Relaxed crystal structures

Ru2TaWO8 (Imm2), relaxed in r2SCAN:
{"group": "Imm2", "cell": {"a": 6.783, "b": 6.778, "c": 5.759}, "sites": [["Ru", "2a", 0, 0, 0], ["Ru", "2b", 0, 0.5, 0.2391], ["Ta", "2a", 0, 0, 0.5184], ["W", "2b", 0, 0.5, 0.7806], ["O", "4d", 0, 0.2864, 0.9907], ["O", "4d", 0, 0.3046, 0.5146], ["O", "4c", 0.2919, 0.5, 0.2409], ["O", "4c", 0.2895, 0.5, 0.7619]]}

TiRu4Ta3O16 (Pmm2), relaxed in r2SCAN:
{"group": "Pmm2", "cell": {"a": 6.682, "b": 6.719, "c": 5.907}, "sites": [["Ru", "1a", 0, 0, 0], ["Ru", "1d", 0.5, 0.5, 0.5045], ["Ru", "1b", 0, 0.5, 0.2584], ["Ru", "1c", 0.5, 0, 0.7517], ["Ti", "1a", 0, 0, 0.5198], ["Ta", "1d", 0.5, 0.5, 0.0254], ["Ta", "1b", 0, 0.5, 0.7594], ["Ta", "1c", 0.5, 0, 0.2735], ["O", "2g", 0, 0.2928, 1.0005], ["O", "2g", 0, 0.2975, 0.5175], ["O", "2h", 0.5, 0.2096, 0.4986], ["O", "2h", 0.5, 0.2011, 0.0148], ["O", "2f", 0.291, 0.5, 0.2508], ["O", "2f", 0.3001, 0.5, 0.7675], ["O", "2e", 0.2047, 0, 0.7461], ["O", "2e", 0.1991, 0, 0.2622]]}

SrLa3Cr2Ru2O12 (P1), relaxed in r2SCANh:
{"group": "P1", "cell": {"a": 5.544, "b": 5.531, "c": 7.843, "alpha": 90.68, "beta": 90.16, "gamma": 88.99}, "sites": [["Sr", "1a", 0.9926, 0.0271, 0.2526], ["La", "1a", 0.5025, 0.5308, 0.2565], ["La", "1a", 0.0067, 0.9701, 0.7405], ["La", "1a", 0.4986, 0.4696, 0.7451], ["Ru", "1a", -0.0011, 0.5008, 0.0007], ["Ru", "1a", 0.5005, -0.0006, 0.4988], ["Cr", "1a", 0.5003, 0.0009, 0.0015], ["Cr", "1a", -0.001, 0.4986, 0.4981], ["O", "1a", 0.072, 0.5017, 0.2516], ["O", "1a", 0.44, 0.9755, 0.2447], ["O", "1a", 0.9306, 0.4995, 0.7479], ["O", "1a", 0.5682, 0.0195, 0.7549], ["O", "1a", 0.7175, 0.2781, 0.0406], ["O", "1a", 0.7981, 0.7894, 0.4764], ["O", "1a", 0.2737, 0.7304, 0.9519], ["O", "1a", 0.2043, 0.2111, 0.5347], ["O", "1a", 0.224, 0.2297, 0.965], ["O", "1a", 0.2838, 0.7006, 0.5417], ["O", "1a", 0.7737, 0.7697, 0.0257], ["O", "1a", 0.7088, 0.3054, 0.4656]]}

SrLa3Cr2Ru2O12 (Pmc21), relaxed in r2SCAN:
{"group": "Pmc2_1", "cell": {"a": 15.684, "b": 5.549, "c": 5.537}, "sites": [["Sr", "2a", 0, 0.7437, 0.039], ["La", "4c", 0.2531, 0.7547, 0.9687], ["La", "2b", 0.5, 0.7443, 0.0199], ["Ru", "4c", 0.1253, 0.2525, 0.0033], ["Cr", "4c", 0.3772, 0.2488, -0.0038], ["O", "2a", 0, 0.8192, 0.4946], ["O", "4c", 0.1128, 0.4536, 0.2996], ["O", "4c", 0.1495, 0.0383, 0.715], ["O", "4c", 0.2539, 0.6784, 0.511], ["O", "4c", 0.3591, 0.0251, 0.7214], ["O", "4c", 0.3952, 0.4756, 0.271], ["O", "2b", 0.5, 0.8194, 0.4864]]}
